Relaxed structures: amorphous SiO2/HfO2 with an oxide layer of 75% Ga and 25% Ce

Each slab has the added oxide between SiO2 below and HfO2 above. Learned potentials melted, quenched and relaxed it. DFT then relaxed only its middle, for up to 12 steps.

A slab (Ce2Ga6Hf24O109Si24), relaxed in r2SCAN:
165
Lattice="10.5 0 0 0 10.5 0 0 0 28" pbc="T T F"
O 6.755 5.609 5.071
O 3.919 6.022 5.061
O 9.316 6.219 5.079
O 10.026 8.776 5.078
O 8.464 3.611 5.246
O 1.366 6.71 5.244
O 8.96 0.891 5.46
Si 8.218 5.173 5.645
Si 10.4 7.28 5.646
Si 5.292 5.45 5.745
O 2.693 2.35 5.758
O 5.055 3.831 5.812
O 0.951 0.298 5.925
Si 9.948 10.167 5.928
Si 2.692 6.386 6.096
Si 8.991 2.382 6.165
Si 4.161 2.634 6.43
O 0.071 2.704 6.437
O 4.995 1.237 6.453
Si 1.38 1.749 6.524
O 3.12 7.67 6.99
O 5.401 6.365 7.112
O 5.299 9.043 7.064
O 2.547 5.173 7.189
O 8.339 5.241 7.264
O 10.437 7.407 7.276
O 9.418 9.768 7.426
O 8.08 2.36 7.518
Si 5.199 0.071 7.579
Si 4.609 7.704 7.647
O 3.86 3.095 7.952
O 1.715 1.569 8.087
O 6.625 0.3 8.286
Si 9.597 8.398 8.276
Si 3.162 4.442 8.517
O 8.208 7.57 8.545
O 3.906 0.121 8.557
Si 8.342 5.941 8.704
Si 7.512 1.543 8.796
Si 2.437 0.467 9.008
O 1.714 9.552 9.076
O 4.716 7.885 9.226
O 1.86 3.721 9.303
O 7.002 5.432 9.45
O 6.445 2.427 9.678
O 9.663 5.676 9.694
O 8.753 1.186 9.784
O 3.732 5.237 9.838
O 9.888 8.897 9.78
O 1.229 7.272 10.12
Si 0.918 8.849 10.294
O 2.388 1.196 10.432
Si 1.755 2.683 10.572
Si 0.246 6.199 10.833
Si 4.917 8.243 10.794
O 0.21 2.517 11.047
Si 6.633 5.693 10.995
Si 9.26 1.803 11.212
Si 6.518 2.835 11.233
O 5.549 9.681 11.207
Si 2.957 4.883 11.282
O 5.84 7.023 11.342
O 1.371 5.169 11.38
O 5.848 4.318 11.489
O 3.494 8.1 11.498
O 8.092 2.874 11.634
O 2.889 3.286 11.605
O 1.081 9.519 11.729
O 7.925 5.665 11.887
O 10.21 6.774 12.249
O 5.619 2.042 12.316
O 9.263 0.708 12.387
O 3.73 5.458 12.597
Ga 2.65 9.247 12.585
Ga 5.273 0.251 12.657
O 3.551 0.137 13.379
Hf 8.699 6.446 13.473
O 8.224 8.328 13.466
O 6.645 0.078 13.93
Hf 8.759 10.104 13.9
Ce 5.199 4.059 13.996
Ga 2.995 6.354 13.994
O 2.372 8.04 13.96
O 9.431 4.289 14.376
O 7.1 5.265 14.477
O 0.146 9.706 14.626
O 1.378 5.88 14.716
O 1.365 2.703 14.902
O 7.107 2.816 14.956
O 4.306 2.695 15.172
Si 8.04 4.132 15.216
Ga 0.594 4.304 15.222
O 4.233 5.773 15.229
Hf 0.737 7.907 15.235
Ce 1.968 0.802 15.255
O 9.478 6.838 15.418
Ga 6.748 1.069 15.459
O 8.444 0.446 15.858
O 2.663 9.481 16.081
O 5.486 0.77 16.716
O 8.377 4.419 16.759
O 5.794 4.356 16.98
O 0.424 4.805 17.018
O 0.391 0.875 17.133
O 5.256 7.918 17.098
Ga 9.502 6.129 17.214
O 0.402 7.876 17.158
Hf 4.567 2.666 17.284
Hf 4.442 5.954 17.305
Hf 4.278 9.731 17.433
O 3.085 1.266 17.461
O 3.228 4.142 17.618
Hf 8.963 0.531 17.86
O 7.944 9.365 18.109
O 2.715 6.546 18.198
O 8.086 2.297 18.26
O 7.994 6.32 18.292
Hf 7.191 4.099 18.506
Hf 1.556 0.837 18.745
Hf 1.561 4.612 18.652
Hf 6.718 7.957 18.683
O 2.685 9.555 18.721
Hf 1.434 7.987 18.795
O 5.53 2.862 19.014
O 5.508 6.136 19.032
O 0.916 2.749 19.101
O 0.267 6.192 19.121
O 5.363 9.533 19.086
O 0.103 9.823 19.092
O 3.69 0.946 20.68
O 8.94 0.951 20.678
O 3.694 4.447 20.681
O 8.944 4.453 20.679
O 8.947 7.945 20.681
O 3.696 7.952 20.683
O 0.965 0.946 20.874
O 6.215 0.948 20.877
O 0.969 4.447 20.876
O 6.219 4.448 20.875
O 0.974 7.946 20.874
O 6.221 7.945 20.876
Hf 5.101 2.698 21.164
Hf 10.351 2.697 21.161
Hf 5.105 6.197 21.165
Hf 10.353 6.198 21.165
Hf 5.102 9.696 21.165
Hf 10.354 9.695 21.161
Hf 2.436 0.945 22.263
Hf 7.686 0.947 22.262
Hf 2.436 4.444 22.264
Hf 7.688 4.447 22.264
Hf 2.44 7.946 22.266
Hf 7.69 7.946 22.265
O 3.728 2.696 22.633
O 8.978 2.699 22.63
O 3.731 6.194 22.634
O 8.982 6.197 22.636
O 3.731 9.698 22.638
O 8.98 9.699 22.629
O 1.287 2.694 22.69
O 6.538 2.699 22.691
O 1.29 6.197 22.694
O 6.541 6.196 22.693
O 1.289 9.695 22.69
O 6.54 9.695 22.691

A slab (Ce2Ga6Hf24O109Si24), relaxed in r2SCAN:
165
Lattice="10.5 0 0 0 10.5 0 0 0 29" pbc="T T F"
O 10.116 6.56 5.341
O 10.09 9.16 5.271
O 9.346 1.275 5.356
O 9.196 4.045 5.487
O 2.081 8.043 5.581
Si 0.441 7.893 5.853
O 7.469 5.895 6.021
Si 9.2 10.285 6.047
Si 9.087 5.543 6.132
O 7.614 9.796 6.144
O 4.703 9.292 6.171
O 5.853 1.203 6.338
Si 9.341 2.633 6.276
O 4.55 5.86 6.328
Si 3.198 8.731 6.653
Si 6.062 10.117 6.683
O 5.995 3.833 6.799
Si 6.083 5.442 6.795
O 0.166 2.857 7.178
O 2.293 9.936 7.247
Si 6.465 2.39 7.281
O 8.076 2.392 7.256
Si 3.392 6.002 7.529
O 0.282 7.858 7.494
O 10.027 10.475 7.452
O 1.754 5.787 7.596
O 9.614 5.577 7.709
O 3.493 7.612 7.806
Si 1.002 10.329 8.147
O 6.267 6.156 8.238
Si 0.398 6.431 8.305
O 6.15 9.936 8.299
O 3.85 4.76 8.499
O 1.461 1.271 8.728
Si 0.568 2.601 8.72
O 6.029 2.026 8.798
O 1.46 3.828 9.258
Si 5.906 0.529 9.462
O 1.109 9.425 9.502
O 9.12 8.943 9.715
O 9.857 2.421 9.804
Si 2.925 4.248 9.82
Si 6.506 6.414 9.799
O 0.343 6.862 9.834
O 6.664 8.01 9.857
O 4.487 0.478 10.206
Si 0.092 8.445 10.217
O 3.719 2.975 10.343
O 7.841 5.616 10.302
Si 7.719 9.002 10.5
O 7.037 0.001 10.573
O 5.355 6.08 10.889
O 2.6 5.253 11.057
Si 4.172 1.731 11.227
Si 9.761 2.416 11.43
Si 8.229 5.134 11.808
O 0.125 8.448 11.836
O 5.631 2.061 11.899
O 8.683 3.591 11.864
O 9.046 1.081 12.032
O 8.025 8.413 11.973
O 0.618 2.644 12.209
O 3.125 1.322 12.335
O 9.368 6.155 12.373
Si 5.504 5.922 12.528
Si 9.363 7.758 12.578
Si 2.754 5.447 12.695
O 6.94 5.206 12.766
Ce 7.181 1.209 12.982
O 4.303 4.965 13.004
O 2.641 7.007 13.079
O 5.51 7.303 13.374
O 1.802 4.636 13.687
Ga 1.01 3.07 13.92
O 7.17 9.735 13.916
Ga 3.319 0.799 14.027
O 9.408 8.12 14.166
O 3.206 9.486 14.177
O 5.107 0.94 14.677
Ga 2.483 7.821 14.686
O 2.005 1.757 14.844
Ce 5.295 8.841 14.801
O 7.846 1.153 15.274
O 6.836 3.653 15.263
O 9.299 5.648 15.251
O 10.274 2.912 15.414
Si 9.962 7.085 15.393
O 1.028 7.2 15.487
Hf 8.492 9.765 15.581
Hf 6.2 2.019 16.09
Hf 8.627 3.982 16.102
O 3.646 8.007 16.23
O 10.361 10.428 16.165
Ga 0.804 1.506 16.265
O 6.851 8.802 16.334
O 9.337 7.997 16.573
O 7.715 2.484 17.475
O 4.875 1.923 17.631
O 1.788 2.079 17.693
O 2.029 4.785 17.802
O 8.294 4.95 17.791
O 8.434 10.218 17.854
O 1.677 10.037 17.98
Hf 10.357 9.032 18.079
O 5.044 9.62 18.12
O 5.144 4.481 18.212
Hf 3.188 8.64 18.203
Hf 3.348 3.398 18.298
Hf 6.966 8.718 18.411
O 1.223 7.602 18.465
Ga 6.705 3.552 18.667
O 8.838 7.88 19.044
O 6.441 6.976 19.11
O 3.579 7.026 19.274
O 10.193 1.983 19.408
Hf 1.687 5.865 19.373
Hf 4.968 0.723 19.477
Hf 1.476 0.962 19.47
Hf 8.514 1.012 19.498
Hf 8.493 5.983 19.491
Ga 5.021 5.864 19.605
O 3.304 1.968 19.748
O 6.674 1.975 19.718
O 10.312 5.176 19.89
O 10.299 10.013 19.891
O 3.292 4.615 20.011
O 3.291 9.922 19.954
O 6.817 9.975 19.977
O 6.92 4.714 20.067
O 1.548 0.668 21.616
O 5.059 0.663 21.621
O 8.559 0.667 21.618
O 1.542 5.915 21.614
O 5.058 5.912 21.615
O 8.547 5.918 21.616
O 1.548 3.392 21.807
O 5.051 3.386 21.805
O 8.548 3.391 21.809
O 1.553 8.642 21.803
O 5.056 8.639 21.808
O 8.554 8.64 21.814
Hf 3.299 4.505 22.095
Hf 6.8 4.509 22.099
Hf 10.297 4.51 22.098
Hf 3.304 9.758 22.1
Hf 6.807 9.758 22.103
Hf 10.304 9.762 22.1
Hf 1.548 1.925 23.199
Hf 5.052 1.924 23.2
Hf 8.551 1.924 23.2
Hf 1.55 7.175 23.194
Hf 5.053 7.172 23.197
Hf 8.553 7.172 23.201
O 3.301 0.633 23.567
O 6.808 0.634 23.572
O 10.304 0.634 23.574
O 3.3 3.074 23.625
O 6.797 3.075 23.629
O 10.299 3.076 23.627
O 3.3 5.883 23.559
O 6.802 5.883 23.573
O 10.297 5.884 23.569
O 3.301 8.322 23.625
O 6.801 8.324 23.63
O 10.306 8.325 23.627

A slab (Ce2Ga6Hf24O109Si24), relaxed in r2SCAN:
165
Lattice="10.5 0 0 0 10.5 0 0 0 29" pbc="T T F"
O 8.869 8.301 5.339
O 10.175 5.834 5.461
O 0.759 0.532 5.597
O 0.396 3.266 5.642
O 6.502 7.397 5.587
O 6.655 10.052 5.59
O 6.299 2.237 5.726
O 8.28 4 5.741
O 0.887 8.255 5.901
Si 10.03 7.358 6.027
Si 7.415 8.677 5.984
Si 9.808 4.388 6.135
O 5.803 4.938 6.139
Si 6.811 3.659 6.332
Si 0.844 1.93 6.447
Si 6.358 0.833 6.571
Si 0.954 9.727 6.583
Si 6.037 6.415 6.782
O 2.39 1.992 7.01
O 4.859 0.7 7.287
O 2.43 9.941 7.251
O 4.779 7.23 7.424
O 7.738 0.859 7.469
O 10.222 1.77 7.647
O 9.678 7.114 7.59
O 7.6 8.695 7.626
O 10.159 9.803 7.605
Si 3.263 0.778 7.721
O 9.866 4.404 7.75
O 6.827 3.411 7.929
O 7.197 6.24 7.94
Si 9.21 0.554 8.116
Si 8.287 7.394 8.359
O 2.878 5.903 8.491
O 4.265 3.652 8.748
Si 3.914 7.117 8.767
Si 5.822 3.471 9.222
O 1.575 3.843 9.224
Si 10.471 4.088 9.222
O 2.97 8.339 9.185
O 3.158 1.125 9.289
Si 3.019 4.515 9.329
O 9.006 0.46 9.726
O 8.552 7.485 9.929
O 9.953 2.814 10.054
O 4.913 6.954 10.054
O 5.972 2.154 10.162
O 6.138 4.71 10.233
O 10.006 5.287 10.181
O 0.668 7.57 10.266
Si 2.006 8.397 10.496
O 1.606 9.962 10.581
Si 2.871 0.492 10.736
Si 9.829 6.798 10.673
Si 9.345 1.574 10.84
O 3.533 4.88 10.845
Si 5.006 5.615 10.996
O 4.18 10.185 11.168
Si 6.42 2.062 11.733
O 8.09 2.233 11.667
O 2.796 7.838 11.822
O 2.33 1.525 11.885
O 10.256 1.042 12.07
O 9.549 6.85 12.243
Ga 4.283 8.764 12.234
O 6.237 0.631 12.385
O 5.333 6.036 12.501
O 5.843 3.206 12.707
Si 1.192 0.937 12.917
O 1.656 9.993 13.437
Si 9.976 6.435 13.745
Ce 9.122 3.041 13.841
O 7.842 4.605 13.846
O 5.152 9.057 13.781
O 0.049 4.89 13.858
Hf 5.882 4.78 14.021
Ga 5.797 0.35 14.103
O 0.825 1.892 14.173
O 0.868 7.15 14.235
Ga 1.922 8.601 14.537
O 3.927 4.369 14.749
O 3.252 7.25 14.732
O 8.905 6.995 14.764
O 7.468 0.599 14.887
O 4.522 1.297 14.967
Ce 2.023 5.265 15.152
O 6.151 6.561 15.176
Ga 4.88 7.856 15.235
O 9.483 2.987 15.765
O 9.874 0.083 15.916
O 6.023 3.748 15.982
Hf 4.153 2.79 16.126
O 2.096 3.271 16.146
Ga 7.725 7.042 16.058
Si 8.297 10.376 16.07
Hf 0.49 1.78 16.279
O 1.808 9.045 16.3
O 7.527 8.907 16.354
O 4.763 9.006 16.617
O 1.382 6.106 17.216
O 1.912 0.93 17.546
O 7.896 5.836 17.453
Ga 0.826 7.966 17.477
O 7.871 0.484 17.56
O 4.895 0.738 17.747
O 5.021 6.047 17.716
Hf 6.292 4.537 17.85
Hf 3.147 9.75 17.864
O 9.629 7.877 18.047
Hf 6.253 9.624 18.019
O 10.095 2.205 18.135
O 4.538 3.324 18.133
O 2.023 8.409 18.784
O 6.983 2.924 19.02
O 1.713 3.571 19.113
O 6.949 8.084 19.084
O 4.594 8.923 19.095
Hf 8.495 1.536 19.215
Hf 1.542 5.474 19.152
Hf 8.508 6.778 19.23
Hf 1.314 1.677 19.368
Hf 5.085 1.835 19.374
Hf 5.019 6.998 19.428
O 6.665 0.439 19.782
O 3.207 0.774 19.774
O 6.667 5.634 19.806
O 10.158 5.665 19.835
O 10.173 0.537 19.93
O 3.337 5.848 19.897
O 1.461 1.711 21.499
O 4.965 1.706 21.499
O 8.469 1.71 21.503
O 1.465 6.961 21.511
O 4.967 6.956 21.508
O 8.472 6.959 21.507
O 1.468 4.434 21.707
O 4.965 4.43 21.697
O 8.47 4.433 21.702
O 1.469 9.681 21.699
O 4.97 9.679 21.693
O 8.473 9.681 21.697
Hf 3.219 0.296 21.979
Hf 6.721 0.297 21.982
Hf 10.22 0.3 21.985
Hf 3.218 5.548 21.995
Hf 6.717 5.547 21.988
Hf 10.219 5.55 21.995
Hf 1.466 2.958 23.089
Hf 4.965 2.959 23.084
Hf 8.467 2.961 23.089
Hf 1.47 8.215 23.094
Hf 4.971 8.213 23.089
Hf 8.472 8.213 23.09
O 3.215 1.665 23.45
O 6.716 1.666 23.455
O 10.217 1.668 23.46
O 3.219 4.107 23.522
O 6.714 4.107 23.512
O 10.216 4.11 23.521
O 3.219 6.92 23.465
O 6.722 6.917 23.46
O 10.219 6.92 23.469
O 3.222 9.362 23.512
O 6.721 9.359 23.511
O 10.221 9.364 23.517

A slab (Ce2Ga6Hf24O109Si24), relaxed in r2SCAN:
165
Lattice="10.5 0 0 0 10.5 0 0 0 29" pbc="T T F"
O 4.819 0.511 5.47
O 2.461 5.691 5.633
O 5.513 8.206 5.622
O 1.726 8.403 5.737
O 7.354 10.024 5.738
O 10.147 10.12 5.71
O 2.208 0.648 5.798
O 3.628 3.132 5.824
O 5.112 5.533 5.811
O 7.657 6.452 5.775
O 10.402 6.494 6.004
Si 3.611 1.467 6.146
Si 5.764 9.775 6.065
Si 3.704 4.766 6.236
Si 6.106 6.777 6.214
Si 1.202 9.896 6.216
Si 1.471 6.856 6.271
Si 8.765 9.824 6.554
Si 8.962 6.721 6.746
O 8.879 8.307 7.151
O 8.666 0.412 7.744
O 3.866 1.414 7.747
O 5.441 9.821 7.672
O 6.324 6.992 7.819
O 1.096 9.805 7.821
O 8.414 3.063 7.892
O 3.632 4.993 7.857
O 1.766 6.825 7.88
O 8.94 5.704 8.025
Si 7.987 1.631 8.541
Si 5.03 0.634 8.564
O 6.371 1.542 8.614
Si 3.048 6.274 8.702
Si 8.961 4.293 8.822
O 4.09 7.516 8.9
O 0.04 3.918 9.183
O 0.743 1.363 9.285
Si 5.636 7.151 9.256
Si 0.803 10.258 9.345
Si 0.967 2.815 9.935
O 9.848 9.796 9.93
O 4.344 0.795 10.007
O 2.587 2.971 9.951
O 8.383 1.585 10.132
O 2.472 5.79 10.118
O 5.666 5.772 10.107
O 6.342 8.288 10.127
O 8.238 4.379 10.263
O 1.878 9.661 10.451
Si 3.834 2.211 10.666
O 5.071 3.278 10.666
Si 5.34 4.746 11.323
O 0.523 2.812 11.493
Si 9.461 9.725 11.497
Si 2.593 5.949 11.716
Si 6.426 8.75 11.682
O 7.925 9.402 11.806
Ga 8.245 5.316 11.886
Si 1.709 8.941 11.922
O 5.394 9.941 11.942
O 0.095 8.658 12.046
Ce 8.018 2.297 12.056
O 4.023 5.289 12.126
O 8.867 6.922 12.083
O 2.528 7.547 12.059
O 3.543 1.809 12.193
O 6.624 4.52 12.298
O 1.346 5.179 12.406
O 9.729 0.535 12.496
O 6.106 7.564 12.732
Si 0.489 3.841 12.757
O 9.356 4.078 12.857
O 1.946 9.892 13.233
Hf 4.751 0.705 13.289
O 6.518 1.632 13.275
Ga 9.121 7.548 13.738
Ga 0.224 10.294 13.998
O 0.961 3.072 14.067
Ga 5.118 7.713 14.271
O 4.456 9.443 14.427
O 9.623 9.003 14.588
O 8.556 6.244 14.825
O 3.774 6.606 14.797
O 3.554 1.329 14.893
Ga 2.047 2.29 15.219
O 1.432 5.418 15.404
O 1.037 0.649 15.471
O 6.349 7.629 15.622
Si 2.451 6.631 15.683
O 1.834 8.166 15.722
Hf 2.959 9.98 15.678
Si 7.32 6.322 15.836
O 6.571 4.908 15.923
O 2.055 2.607 17.084
O 4.361 10.29 17.105
O 9.953 2.687 17.33
O 2.558 6.433 17.349
O 4.708 2.764 17.424
Ce 0.719 4.586 17.363
O 7.761 6.716 17.376
O 7.215 2.628 17.535
O 10.289 6.505 17.509
O 9.944 9.806 17.471
O 6.946 9.742 17.633
O 1.972 9.916 17.551
Hf 0.541 1.038 17.769
Hf 5.961 4.356 17.753
O 5.273 6.323 17.837
Hf 0.715 8.227 17.838
Hf 5.899 1.054 17.881
Ga 6.186 7.986 17.894
Hf 3.307 2.84 18.942
Hf 8.621 2.814 18.965
Hf 3.651 6.39 19.036
O 4.581 8.309 19.003
Hf 8.513 9.792 19.005
Hf 3.39 9.9 19.017
O 9.73 4.556 19.084
Hf 8.793 6.376 19.058
O 9.693 1.051 19.27
O 1.964 4.48 19.277
O 4.466 4.497 19.258
O 9.813 8.149 19.347
O 4.516 1.084 19.355
O 1.906 1.185 19.375
O 7.247 4.593 19.36
O 2.035 8.087 19.411
O 7.2 1.03 19.486
O 7.282 8.008 19.499
O 3.118 2.823 21.093
O 8.37 2.824 21.111
O 3.113 6.322 21.093
O 8.365 6.327 21.111
O 3.119 9.836 21.095
O 8.374 9.833 21.112
O 0.588 2.824 21.298
O 5.844 2.826 21.304
O 0.585 6.323 21.294
O 5.84 6.328 21.297
O 0.591 9.825 21.299
O 5.845 9.829 21.303
Hf 1.705 1.076 21.58
Hf 6.96 1.077 21.597
Hf 1.701 4.574 21.577
Hf 6.955 4.576 21.593
Hf 1.7 8.074 21.576
Hf 6.955 8.077 21.594
Hf 4.365 2.825 22.684
Hf 9.622 2.821 22.694
Hf 4.363 6.325 22.682
Hf 9.619 6.322 22.693
Hf 4.367 9.829 22.682
Hf 9.624 9.824 22.694
O 3.071 8.078 23.045
O 0.271 1.073 23.114
O 3.074 1.08 23.055
O 5.514 1.076 23.116
O 8.328 1.076 23.073
O 0.267 4.573 23.112
O 3.071 4.577 23.05
O 5.51 4.578 23.111
O 8.324 4.575 23.067
O 0.267 8.07 23.11
O 5.51 8.076 23.113
O 8.325 8.076 23.068

A slab (Ce2Ga6Hf24O109Si24), relaxed in r2SCAN:
165
Lattice="10.5 0 0 0 10.5 0 0 0 29" pbc="T T F"
O 3.032 5.545 5.325
O 3.666 2.724 5.402
O 1.016 7.548 5.36
O 8.821 7.913 5.626
O 10.329 9.98 5.55
O 4.324 0.111 5.786
O 6.169 8.656 5.75
O 1.853 0.997 5.933
O 9.912 2.078 6.046
O 6.963 6.157 5.99
Si 2.386 6.914 6.007
O 3.54 8.05 5.988
Si 10.304 8.427 6.028
Si 3.625 4.202 6.091
Si 3.38 1.358 6.253
Si 7.364 7.682 6.294
Si 4.714 9.126 6.331
Si 0.332 0.782 6.369
O 7.902 3.769 6.478
O 5.187 4.408 6.459
O 10.488 4.592 6.77
Si 6.7 4.818 6.836
Si 9.413 3.357 6.914
O 2.556 3.998 7.315
O 1.871 6.428 7.491
Si 1.29 4.928 7.727
O 10.494 8.426 7.659
O 3.558 1.579 7.86
O 7.48 7.823 7.893
O 4.841 9.188 7.933
O 0.295 0.471 7.972
O 6.757 5.049 8.447
O 9.469 2.91 8.475
Si 10.331 9.633 8.748
O 4.723 3.605 9.075
O 8.766 9.793 9.114
O 0.899 4.601 9.238
Si 4.067 2.095 9.278
Si 7.734 8.562 9.313
Si 5.006 9.795 9.407
O 5.146 0.904 9.645
Si 6.028 4.342 9.716
Si 10.213 3.616 9.753
O 0.735 9.19 9.986
O 6.398 9.188 9.986
O 3.773 9.18 10.233
O 2.852 1.976 10.324
O 6.893 3.167 10.427
O 8.369 7.605 10.459
O 0.294 2.454 10.672
O 9.306 4.613 10.668
O 5.711 5.44 10.854
Si 1.621 1.858 11.393
Si 0.908 9.324 11.588
O 7.808 1.091 11.819
Si 3.772 8.764 11.803
O 1.129 0.384 11.864
Si 7.212 2.589 11.897
Si 8.686 7.861 12.034
O 4.498 7.366 12.056
O 2.212 8.58 12.187
Si 9.19 4.789 12.27
Si 5.028 5.877 12.27
O 10.108 8.611 12.266
O 4.644 9.914 12.54
O 2.046 2.592 12.708
O 8.022 3.738 12.744
O 3.865 4.88 12.676
O 8.72 6.335 12.683
O 5.894 2.251 12.826
O 7.534 8.749 12.754
Hf 6.509 10.436 12.827
O 0.005 4.448 13.086
O 6.119 5.916 13.494
Ga 3.059 3.664 13.658
Ga 5.884 2.345 14.669
O 6.426 0.489 14.809
O 4.072 2.538 14.864
Ga 0.222 4.213 14.864
Ce 7.395 6.192 15.076
O 2.011 4.035 15.155
O 8.6 7.999 15.248
O 1.553 1.133 15.254
O 9.005 0.146 15.402
O 9.78 5.714 15.499
O 6.065 8.139 15.491
O 0.891 8.84 15.532
O 6.338 3.851 15.627
Ga 0.235 0.051 15.674
Ga 10.28 7.442 15.788
Hf 7.534 9.595 16.047
O 10.015 3.085 16.133
Hf 2.667 2.278 16.249
O 3.051 7.812 16.183
Ga 4.747 7.85 16.654
O 3.864 1.057 17.329
O 3.363 3.991 17.521
O 7.797 5.295 17.463
Hf 1.985 8.726 17.494
O 0.332 7.514 17.599
O 0.749 10.447 17.62
Hf 9.312 3.855 17.743
Ce 5.648 3.957 17.734
O 4.986 6.331 17.738
O 7.596 7.989 17.684
O 7.566 0.094 17.849
O 7.534 2.841 17.804
O 0.75 4.886 18.027
O 4.257 8.951 18.313
Si 2.1 4.102 18.524
O 1.683 2.523 18.555
Hf 4.297 0.481 19.124
O 9.522 2.335 19.142
O 5.56 2.184 19.191
Hf 7.62 6.248 19.237
O 2.281 7.539 19.237
Hf 0.551 0.975 19.295
Hf 7.54 1.526 19.28
Hf 0.436 6.534 19.338
Hf 7.761 9.069 19.281
Hf 4.367 7.099 19.47
O 9.319 5.071 19.711
O 9.197 7.602 19.71
O 2.472 4.958 19.834
O 5.999 5.054 19.765
O 9.307 10.373 19.847
O 2.407 10.489 19.78
O 6.225 7.723 19.867
O 6.145 10.325 19.871
O 0.68 1.041 21.456
O 4.187 1.043 21.451
O 7.69 1.037 21.46
O 0.676 6.288 21.456
O 4.186 6.288 21.452
O 7.682 6.287 21.456
O 0.68 3.764 21.645
O 4.183 3.767 21.645
O 7.681 3.76 21.645
O 0.685 9.016 21.647
O 4.189 9.018 21.636
O 7.691 9.013 21.647
Hf 2.431 4.884 21.938
Hf 5.935 4.884 21.939
Hf 9.43 4.883 21.938
Hf 2.438 10.136 21.934
Hf 5.941 10.136 21.934
Hf 9.437 10.136 21.945
Hf 0.683 2.3 23.037
Hf 4.185 2.301 23.034
Hf 7.683 2.299 23.04
Hf 0.681 7.55 23.036
Hf 7.684 7.548 23.038
Hf 4.184 7.553 23.029
O 2.439 1.012 23.401
O 5.935 1.012 23.403
O 9.438 1.011 23.417
O 2.432 6.264 23.402
O 5.935 6.262 23.408
O 9.432 6.259 23.408
O 2.432 3.452 23.465
O 5.932 3.453 23.469
O 9.431 3.451 23.465
O 2.438 8.703 23.459
O 5.932 8.703 23.459
O 9.434 8.701 23.472
